Relaxed structures: R-3m As(0001) on R32 Ni3Se2(11-20)

10 cells of As(0001) on 5 of Ni3Se2(11-20), with [1-210] along [2-201]; the film is strained by +4.1% and −3.5% in the plane and +0.1% along its normal. The learned potential PET-MAD placed the film on the substrate, for up to three pairs of terminations. DFT then relaxed up to 6 Å on each side of the interface, with the rest of the substrate held and the rest of the film rigid, and the same atoms of each slab alone.

The interface (As80Ni60Se40), relaxed in r2SCAN+rVV10:
180
Lattice="-4.2866 5.8904 0 -12.3766 -11.7809 0 0 0 38.4" pbc="T T F"
Se -13.434 -10.317 7.268
Se -11.406 -7.365 7.268
Se -13.53 -4.427 7.268
Se -9.341 -4.427 7.268
Se -5.15 -4.427 7.268
Se -11.502 -1.474 7.268
Se -7.312 -1.474 7.268
Se -3.123 -1.474 7.268
Se -5.247 1.464 7.268
Se -3.219 4.416 7.268
Ni -11.359 -9.559 8.039
Ni -13.482 -8.121 8.044
Ni -9.292 -8.121 8.044
Ni -11.456 -3.669 8.039
Ni -7.266 -3.669 8.039
Ni -9.389 -2.23 8.044
Ni -5.199 -2.23 8.044
Ni -7.362 2.221 8.039
Ni -3.172 2.221 8.039
Ni -5.295 3.66 8.044
Ni -16.657 -5.894 8.805
Ni -12.467 -5.894 8.805
Ni -8.277 -5.894 8.805
Ni -8.373 -0.004 8.805
Ni -4.184 -0.004 8.805
Se -11.321 -10.272 10.283
Se -13.526 -7.405 10.286
Se -9.336 -7.405 10.286
Se -11.418 -4.381 10.283
Se -7.228 -4.381 10.283
Se -9.433 -1.515 10.286
Se -5.243 -1.515 10.286
Se -7.324 1.509 10.283
Se -3.135 1.509 10.283
Se -5.339 4.376 10.286
Ni -15.613 -6.62 11.024
Ni -11.423 -6.62 11.024
Ni -7.233 -6.62 11.024
Ni -13.519 -5.164 11.024
Ni -9.329 -5.164 11.024
Ni -7.329 -0.729 11.024
Ni -3.139 -0.729 11.024
Ni -9.426 0.726 11.024
Ni -5.236 0.726 11.024
Ni -1.046 0.726 11.024
Ni -12.421 -8.837 11.782
Ni -12.518 -2.946 11.782
Ni -8.328 -2.946 11.782
Ni -4.138 -2.946 11.782
Ni -4.234 2.944 11.782
Se -15.562 -7.301 13.246
Se -11.364 -7.303 13.236
Se -13.599 -4.462 13.242
Se -9.378 -4.466 13.248
Se -11.441 -1.422 13.236
Se -7.288 -1.412 13.25
Se -3.088 -1.418 13.25
Se -1.124 1.428 13.247
Se -5.197 -4.468 13.261
Se -5.319 1.432 13.255
Ni -9.274 -8.11 13.944
Ni -11.385 -9.547 13.991
Ni -13.476 -8.104 13.952
Ni -11.466 -3.677 13.963
Ni -7.274 -3.663 14.002
Ni -9.377 -2.218 13.993
Ni -5.204 -2.204 13.959
Ni -7.396 2.226 14.03
Ni -3.196 2.23 13.992
Ni -5.293 3.679 13.974
Ni -12.497 -5.881 14.734
Ni -8.271 -5.901 14.726
Ni -12.382 -11.763 14.755
Ni -8.385 -0.006 14.795
Ni -4.172 0.026 14.755
Se -13.549 -7.405 16.172
Se -9.37 -7.445 16.163
Se -11.403 -4.395 16.177
Se -7.241 -4.385 16.245
Se -9.474 -1.567 16.245
Se -5.288 -1.484 16.158
Se -5.332 4.34 16.205
Se -11.36 -10.209 16.256
Se -7.38 1.542 16.302
Se -3.137 1.536 16.252
Ni -15.607 -6.606 16.91
Ni -11.456 -6.625 16.907
Ni -9.377 -5.22 16.93
Ni -3.137 -0.777 16.949
Ni -7.278 -6.595 16.974
Ni -13.54 -5.121 16.977
Ni -5.245 0.706 16.987
Ni -1.053 0.7 16.962
Ni -7.395 -0.745 17.101
Ni -9.451 0.687 17.057
Ni -12.415 -2.899 17.658
Ni -8.481 -3.074 17.834
Ni -12.512 -8.795 17.857
Ni -4.458 -2.903 17.88
Ni -4.273 2.919 17.869
As -6.538 -2.309 18.837
As -15.386 -7.323 19.049
As -11.45 -6.969 19.106
As -13.725 -4.223 19.148
As -10.461 -3.212 19.055
As -2.846 -1.778 19.057
As -7.886 -6.343 19.163
As -8.728 0.173 19.241
As -4.997 0.94 19.223
As -1.016 1.213 19.184
As -8.139 -3.991 20.06
As -13.395 -8.27 20.17
As -4.586 -3.457 20.243
As -5.114 3.201 20.164
As -9.536 -7.866 20.356
As -15.714 -5.35 20.55
As -11.774 -4.895 20.544
As -10.328 -1.238 20.628
As -6.704 -0.499 20.558
As -3.055 0.17 20.581
As -11.333 -8.863 22.82
As -13.471 -5.91 22.819
As -9.729 -5.343 22.835
As -5.988 -4.742 22.834
As -11.852 -2.39 22.837
As -8.078 -1.795 22.814
As -4.332 -1.186 22.813
As -6.519 1.738 22.832
As -2.749 2.332 22.84
As -4.854 5.29 22.82
As -13.112 -10.244 24.111
As -15.255 -7.299 24.111
As -11.494 -6.71 24.111
As -7.733 -6.121 24.111
As -13.637 -3.764 24.111
As -9.876 -3.175 24.111
As -6.115 -2.586 24.111
As -2.353 -1.997 24.111
As -8.258 0.359 24.111
As -4.497 0.948 24.111
As -13.296 -8.078 26.412
As -9.535 -7.489 26.412
As -15.439 -5.133 26.412
As -11.678 -4.544 26.412
As -7.917 -3.955 26.412
As -4.156 -3.366 26.412
As -10.06 -1.01 26.412
As -6.299 -0.421 26.412
As -2.538 0.169 26.412
As -4.681 3.114 26.412
As -11.297 -8.86 27.684
As -13.44 -5.915 27.684
As -9.679 -5.326 27.684
As -5.917 -4.737 27.684
As -11.822 -2.38 27.684
As -8.061 -1.791 27.684
As -4.299 -1.202 27.684
As -6.443 1.743 27.684
As -2.681 2.332 27.684
As -4.825 5.277 27.684
As -12.949 -10.166 30.036
As -15.092 -7.221 30.036
As -11.331 -6.632 30.036
As -7.569 -6.043 30.036
As -13.474 -3.687 30.036
As -9.713 -3.098 30.036
As -5.951 -2.509 30.036
As -2.19 -1.92 30.036
As -8.095 0.436 30.036
As -4.333 1.025 30.036
As -13.103 -8.006 31.324
As -9.342 -7.417 31.324
As -15.247 -5.061 31.324
As -11.486 -4.472 31.324
As -7.724 -3.883 31.324
As -3.963 -3.294 31.324
As -9.867 -0.937 31.324
As -6.106 -0.348 31.324
As -2.345 0.241 31.324
As -4.488 3.186 31.324

The strained slab of R-3m As(0001) alone (As80), relaxed in r2SCAN+rVV10:
80
Lattice="-4.2866 5.8904 0 -12.3766 -11.7809 0 0 0 25.6" pbc="T T F"
As -11.856 -6.893 6.655
As -8.094 -6.304 6.654
As -13.998 -3.946 6.655
As -10.239 -3.358 6.655
As -6.476 -2.769 6.655
As -2.714 -2.18 6.654
As -8.62 0.177 6.655
As -4.859 0.765 6.655
As -1.096 1.354 6.655
As -3.241 4.3 6.655
As -13.633 -8.276 7.949
As -9.87 -7.686 7.949
As -15.774 -5.33 7.949
As -12.014 -4.742 7.95
As -8.254 -4.153 7.949
As -4.49 -3.562 7.949
As -10.395 -1.208 7.949
As -6.635 -0.618 7.949
As -2.873 -0.029 7.949
As -5.016 2.915 7.949
As -11.44 -8.926 10.366
As -13.583 -5.982 10.366
As -9.822 -5.392 10.366
As -6.061 -4.803 10.366
As -11.965 -2.447 10.366
As -8.204 -1.858 10.366
As -4.443 -1.269 10.366
As -6.586 1.676 10.366
As -2.825 2.265 10.366
As -4.968 5.211 10.366
As -13.206 -10.307 11.639
As -15.349 -7.361 11.639
As -11.588 -6.772 11.639
As -7.827 -6.183 11.639
As -13.731 -3.827 11.639
As -9.97 -3.238 11.639
As -6.209 -2.649 11.639
As -2.448 -2.06 11.639
As -8.352 0.296 11.639
As -4.591 0.885 11.639
As -13.39 -8.141 13.94
As -9.629 -7.552 13.94
As -15.534 -5.196 13.94
As -11.772 -4.607 13.94
As -8.011 -4.018 13.94
As -4.25 -3.429 13.94
As -10.154 -1.072 13.94
As -6.393 -0.483 13.94
As -2.632 0.106 13.94
As -4.775 3.051 13.94
As -11.391 -8.923 15.212
As -13.534 -5.977 15.212
As -9.773 -5.388 15.212
As -6.012 -4.799 15.212
As -11.916 -2.443 15.212
As -8.155 -1.854 15.212
As -4.394 -1.265 15.212
As -6.537 1.68 15.212
As -2.776 2.269 15.212
As -4.919 5.215 15.212
As -13.043 -10.229 17.564
As -15.186 -7.284 17.564
As -11.425 -6.695 17.564
As -7.664 -6.106 17.564
As -13.568 -3.75 17.564
As -9.807 -3.161 17.564
As -6.046 -2.572 17.564
As -2.284 -1.983 17.564
As -8.189 0.374 17.564
As -4.428 0.963 17.564
As -13.198 -8.069 18.853
As -9.436 -7.48 18.853
As -15.341 -5.123 18.853
As -11.58 -4.535 18.853
As -7.818 -3.946 18.853
As -4.057 -3.356 18.853
As -9.962 -1 18.853
As -6.2 -0.411 18.853
As -2.439 0.178 18.853
As -4.582 3.123 18.853

The interface (As80Ni60Se40), relaxed in r2SCAN+rVV10:
180
Lattice="-4.2866 5.8904 0 -12.3766 -11.7809 0 0 0 38.4" pbc="T T F"
Ni -12.424 -8.834 6.626
Ni -12.521 -2.943 6.626
Ni -8.331 -2.943 6.626
Ni -4.141 -2.943 6.626
Ni -4.237 2.947 6.626
Se -15.552 -7.326 7.895
Se -11.362 -7.326 7.895
Se -13.578 -4.46 7.89
Se -9.388 -4.46 7.89
Se -5.198 -4.46 7.89
Se -11.459 -1.436 7.895
Se -7.269 -1.436 7.895
Se -3.079 -1.436 7.895
Se -5.294 1.43 7.89
Se -1.104 1.43 7.89
Ni -11.366 -9.564 8.695
Ni -13.478 -8.111 8.698
Ni -9.288 -8.111 8.698
Ni -11.462 -3.673 8.695
Ni -7.272 -3.673 8.695
Ni -9.384 -2.22 8.698
Ni -5.194 -2.22 8.698
Ni -7.369 2.217 8.695
Ni -3.179 2.217 8.695
Ni -5.291 3.67 8.698
Ni -12.47 -5.892 9.404
Ni -8.28 -5.892 9.404
Ni -8.377 -0.002 9.404
Ni -4.187 -0.002 9.404
Ni -4.283 5.889 9.404
Se -11.316 -10.265 10.902
Se -13.535 -7.408 10.904
Se -9.345 -7.408 10.904
Se -11.413 -4.374 10.902
Se -7.223 -4.374 10.902
Se -9.442 -1.517 10.904
Se -5.252 -1.517 10.904
Se -7.32 1.516 10.902
Se -3.13 1.516 10.902
Se -5.348 4.373 10.904
Ni -15.617 -6.619 11.63
Ni -11.427 -6.619 11.63
Ni -7.237 -6.619 11.63
Ni -13.52 -5.162 11.63
Ni -9.33 -5.162 11.63
Ni -7.334 -0.729 11.63
Ni -3.144 -0.729 11.63
Ni -9.427 0.729 11.63
Ni -5.237 0.729 11.63
Ni -1.047 0.729 11.63
Ni -12.425 -8.836 12.395
Ni -12.521 -2.945 12.395
Ni -8.332 -2.945 12.395
Ni -4.142 -2.945 12.395
Ni -4.238 2.945 12.395
Se -15.552 -7.311 13.862
Se -11.367 -7.325 13.861
Se -13.573 -4.486 13.868
Se -9.391 -4.475 13.858
Se -5.216 -4.45 13.851
Se -11.456 -1.446 13.853
Se -7.277 -1.421 13.855
Se -3.094 -1.405 13.859
Se -5.31 1.443 13.855
Se -1.118 1.435 13.858
Ni -11.367 -9.574 14.604
Ni -13.484 -8.11 14.619
Ni -9.282 -8.12 14.579
Ni -11.468 -3.709 14.616
Ni -7.288 -3.677 14.601
Ni -9.38 -2.221 14.589
Ni -5.197 -2.192 14.598
Ni -7.392 2.232 14.586
Ni -3.194 2.227 14.609
Ni -5.298 3.694 14.593
Ni -12.468 -5.945 15.399
Ni -8.269 -5.913 15.365
Ni -8.394 0.016 15.357
Ni -0.01 0.017 15.356
Ni -4.207 0.05 15.377
Se -11.32 -10.25 16.845
Se -9.239 -7.485 16.808
Se -7.267 -4.404 16.828
Se -9.378 -1.516 16.811
Se -5.256 -1.433 16.819
Se -7.419 1.565 16.812
Se -5.377 4.402 16.813
Se -13.546 -7.455 16.88
Se -11.399 -4.486 16.854
Se -3.174 1.576 16.86
Ni -7.177 -6.696 17.543
Ni -7.335 -0.682 17.546
Ni -11.356 -6.813 17.576
Ni -15.676 -6.561 17.583
Ni -13.466 -5.254 17.603
Ni -9.303 -5.26 17.583
Ni -3.196 -0.64 17.561
Ni -1.076 0.738 17.574
Ni -9.461 0.758 17.572
Ni -5.316 0.868 17.579
As -10.971 -8.03 19.659
As -11.351 -1.652 19.699
As -5.703 1.978 19.689
As -4.256 5.766 19.715
As -13.1 -5.219 19.846
As -9.21 -4.766 19.805
As -5.276 -4.365 19.755
As -7.401 -1.248 19.752
As -3.532 -0.787 19.798
As -2.132 2.852 19.796
As -13.217 -2.955 20.918
As -9.329 -2.538 20.924
As -12.49 -9.652 21.004
As -5.389 -2.144 20.951
As -5.844 4.219 20.985
As -11.054 -5.987 21.098
As -7.16 -5.496 21.111
As -7.535 0.842 21.087
As -3.752 1.366 21.102
As -14.685 -6.775 21.153
As -12.441 -7.397 23.41
As -8.676 -6.797 23.423
As -14.573 -4.445 23.425
As -10.826 -3.851 23.419
As -7.055 -3.262 23.417
As -3.283 -2.677 23.419
As -9.197 -0.325 23.424
As -5.43 0.261 23.424
As -1.659 0.852 23.413
As -3.803 3.801 23.422
As -14.196 -8.768 24.698
As -10.435 -8.179 24.698
As -16.339 -5.823 24.698
As -12.578 -5.234 24.698
As -8.817 -4.645 24.698
As -5.056 -4.056 24.698
As -10.96 -1.699 24.698
As -7.199 -1.11 24.698
As -3.438 -0.521 24.698
As -5.581 2.424 24.698
As -12.237 -9.547 26.999
As -14.38 -6.602 26.999
As -10.619 -6.013 26.999
As -6.858 -5.424 26.999
As -12.762 -3.068 26.999
As -9.001 -2.479 26.999
As -5.24 -1.89 26.999
As -1.478 -1.301 26.999
As -7.383 1.055 26.999
As -3.622 1.645 26.999
As -12.381 -7.384 28.27
As -8.619 -6.795 28.27
As -14.524 -4.439 28.27
As -10.763 -3.85 28.27
As -7.002 -3.26 28.27
As -3.24 -2.671 28.27
As -9.145 -0.315 28.27
As -5.383 0.274 28.27
As -1.622 0.863 28.27
As -3.766 3.808 28.27
As -14.033 -8.691 30.623
As -10.271 -8.101 30.623
As -16.176 -5.745 30.623
As -12.415 -5.156 30.623
As -8.653 -4.567 30.623
As -4.892 -3.978 30.623
As -10.797 -1.622 30.623
As -7.036 -1.033 30.623
As -3.274 -0.444 30.623
As -5.418 2.501 30.623
As -12.044 -9.475 31.911
As -14.188 -6.53 31.911
As -10.426 -5.941 31.911
As -6.665 -5.352 31.911
As -12.57 -2.996 31.911
As -8.808 -2.407 31.911
As -5.047 -1.818 31.911
As -7.19 1.128 31.911
As -3.429 1.717 31.911
As -5.572 4.662 31.911
